Relaxed surfaces of Ba3Pb4Ge2 (P-3m1)

Miller indices refer to the conventional cell with roughly a = 4.7 Å, c = 16.7 Å. A slab's termination, or an adsorbate's site, needn't be the most stable one. Unless it was free, the lattice is the bulk crystal's, which may come from another functional.

A (01-13) slab (12 Ba, 8 Ge and 16 Pb atoms), relaxed in r2SCAN:
36
Lattice="4.7106 0 0 -2.3553 20.4062 0 0 0 26.0869" pbc="T T F"
Pb 2.355 2.545 7.735
Pb 0 9.076 7.666
Pb 2.355 10.894 8.001
Ba 0 13.674 8.079
Ba 2.355 6.36 8.195
Ge 2.355 16.052 8.213
Ba 2.355 20.227 8.318
Ge 0 3.973 8.492
Pb 0 17.64 8.466
Pb 2.355 11.692 11.058
Pb 0 5.003 11.218
Ba 0 9.053 11.34
Ba 2.355 2.373 11.357
Ge 0 18.551 11.389
Ge 2.355 6.699 11.503
Pb 0 13.553 11.545
Ba 2.355 16.175 11.508
Pb 2.355 20.207 11.818
Pb 2.355 7.539 14.269
Pb 0 14.193 14.542
Ge 0 0.641 14.584
Ba 2.355 11.572 14.579
Ba 0 4.967 14.73
Ge 0 9.195 14.698
Ba 0 18.693 14.747
Pb 2.355 2.337 14.869
Pb 2.355 16.054 15.029
Ge 2.355 3.367 17.595
Pb 0 10.106 17.621
Ba 2.355 7.519 17.769
Ba 0 0.98 17.892
Ge 2.355 11.694 17.874
Ba 0 14.072 18.008
Pb 2.355 16.852 18.086
Pb 0 4.795 18.352
Pb 0 18.67 18.421

A (10-13) slab (12 Ba, 8 Ge and 16 Pb atoms), relaxed in r2SCAN:
36
Lattice="4.7106 0 0 2.3553 20.4062 0 0 0 27.4689" pbc="T T F"
Pb 2.355 6.063 7.844
Pb 2.355 19.37 8.146
Ba 2.355 2.035 8.749
Ge 4.711 13.402 8.745
Pb 2.355 11.791 8.834
Ba 2.355 15.734 8.841
Ba 4.711 9.035 9.054
Pb 4.711 5.332 9.51
Ge 4.711 18.978 9.774
Pb 4.711 2.783 11.144
Ge 2.355 9.961 11.351
Pb 4.711 16.554 11.382
Ba 4.711 12.917 12.035
Ba 2.355 19.771 12.004
Ba 2.355 6.509 12.059
Pb 2.355 3.014 13.016
Pb 4.711 9.569 13.03
Ge 2.355 16.651 13.092
Ge 4.711 7.034 14.377
Pb 2.355 14.117 14.439
Pb 2.355 0.265 14.453
Ba 2.355 10.769 15.433
Ba 4.711 17.177 15.41
Ba 4.711 3.914 15.465
Pb 2.355 7.132 16.087
Ge 4.711 13.725 16.118
Pb 4.711 0.496 16.325
Ge 2.355 4.707 17.695
Pb 2.355 18.354 17.959
Ba 2.355 14.651 18.415
Ba 4.711 7.951 18.628
Pb 4.711 11.895 18.635
Ba 2.355 1.244 18.72
Ge 2.355 10.284 18.724
Pb 4.711 4.315 19.322
Pb 4.711 17.623 19.625

A (0001) slab (6 Ba, 4 Ge and 8 Pb atoms), relaxed in r2SCAN:
18
Lattice="4.7106 0 0 0 8.159 0 0 0 32.1288" pbc="T T F"
Ba 0 0.079 8.497
Pb 0 3.019 9.909
Pb 2.355 6.523 10.106
Ge 2.355 1.35 11.012
Ge 0 5.449 11.362
Ba 0 0.086 13.125
Ba 2.355 3.983 13.172
Pb 2.355 6.755 15.355
Pb 0 2.761 15.46
Pb 2.355 1.319 16.669
Pb 0 5.483 16.774
Ba 0 0.097 18.957
Ba 2.355 3.993 19.003
Ge 2.355 6.79 20.766
Ge 0 2.73 21.116
Pb 0 5.715 22.023
Pb 2.355 1.06 22.22
Ba 2.355 4.001 23.632

A (01-12) slab (18 Ba, 12 Ge and 24 Pb atoms), relaxed in r2SCAN:
54
Lattice="9.4212 0 0 0 18.2538 0 0 0 26.7479" pbc="T T F"
Pb 7.05 2.718 7.822
Pb 2.391 2.701 7.854
Ba 0.007 18.02 8.378
Ge 0.003 3.595 9.137
Ba 2.352 6.276 9.07
Pb 9.42 8.996 9.15
Ge 4.724 3.661 9.159
Ba 7.077 6.255 9.225
Pb 4.713 8.974 9.184
Pb 2.364 10.794 9.616
Pb 7.059 10.776 9.695
Ba 4.704 13.487 10.389
Ba 0.003 13.423 10.464
Ge 2.262 15.979 10.532
Ge 7.157 15.991 10.531
Pb 4.708 17.378 11.216
Ba 7.018 1.712 11.42
Ba 2.404 1.716 11.451
Pb 0.001 17.344 11.676
Pb 0 4.4 11.859
Pb 4.716 4.456 11.885
Ge 2.349 6.086 12.269
Ge 7.071 6.021 12.529
Ba 4.727 8.414 12.802
Ba 9.406 8.414 12.792
Pb 2.349 11.066 12.821
Pb 7.072 11.063 12.891
Pb 0.006 12.658 13.927
Pb 4.705 12.661 13.857
Ba 7.05 15.311 13.946
Ba 2.37 15.311 13.956
Ge 4.705 17.703 14.219
Ge 0.006 17.638 14.479
Pb 7.06 1.015 14.863
Pb 2.355 1.07 14.889
Pb 2.354 6.38 15.072
Ba 4.759 3.759 15.328
Ba 9.373 3.754 15.297
Pb 7.069 6.346 15.532
Ge 0.093 7.745 16.216
Ge 4.62 7.733 16.217
Ba 2.352 10.301 16.284
Ba 7.073 10.237 16.359
Pb 4.718 12.948 17.053
Pb 9.413 12.93 17.132
Ba 4.699 17.469 17.523
Ge 7.052 1.809 17.589
Ge 2.352 1.875 17.611
Pb 2.357 14.728 17.598
Pb 7.063 14.75 17.564
Ba 0.003 17.448 17.678
Ba 2.348 5.704 18.369
Pb 4.727 2.752 18.926
Pb 9.386 2.77 18.894

A (01-12) slab (18 Ba, 12 Ge and 24 Pb atoms), relaxed in r2SCAN:
54
Lattice="9.4212 0 0 0 18.2538 0 0 0 26.7479" pbc="T T F"
Pb 7.045 2.682 7.847
Pb 2.389 2.671 7.868
Ba 0.005 18.016 8.375
Ge 0.002 3.587 9.134
Ge 4.72 3.738 9.108
Ba 2.348 6.269 9.066
Ba 7.08 6.25 9.214
Pb 0.001 9.008 9.154
Pb 4.709 8.976 9.171
Pb 2.369 10.8 9.631
Pb 7.052 10.777 9.698
Ba 4.709 13.492 10.394
Ba -0.001 13.421 10.461
Ge 2.261 15.986 10.536
Ge 7.161 15.997 10.533
Pb 4.707 17.372 11.235
Ba 2.409 1.729 11.442
Ba 7.012 1.72 11.425
Pb 0.003 17.356 11.681
Pb 4.718 4.444 11.876
Pb 9.42 4.395 11.863
Ge 2.349 6.074 12.267
Ge 7.074 6.018 12.52
Ba 4.724 8.402 12.797
Ba 9.41 8.406 12.793
Pb 2.35 11.06 12.826
Pb 7.071 11.058 12.886
Pb 0.005 12.664 13.922
Pb 4.705 12.666 13.861
Ba 2.367 15.318 13.955
Ba 7.052 15.322 13.951
Ge 4.703 17.706 14.228
Ge 0.007 17.65 14.481
Pb 7.059 1.026 14.872
Pb 2.357 1.075 14.885
Pb 2.353 6.368 15.067
Ba 9.367 3.741 15.306
Ba 4.764 3.75 15.323
Pb 7.07 6.352 15.513
Ge 0.095 7.738 16.212
Ge 4.616 7.727 16.215
Ba 2.356 10.303 16.287
Ba 7.068 10.232 16.353
Pb 4.724 12.947 17.05
Pb 9.408 12.924 17.117
Ba 4.697 17.474 17.533
Ge 7.057 1.732 17.64
Ge 2.354 1.883 17.614
Pb 2.354 14.716 17.594
Pb 7.067 14.748 17.577
Ba 0.008 17.455 17.682
Ba 2.351 5.708 18.373
Pb 4.732 2.789 18.901
Pb 9.387 2.8 18.88
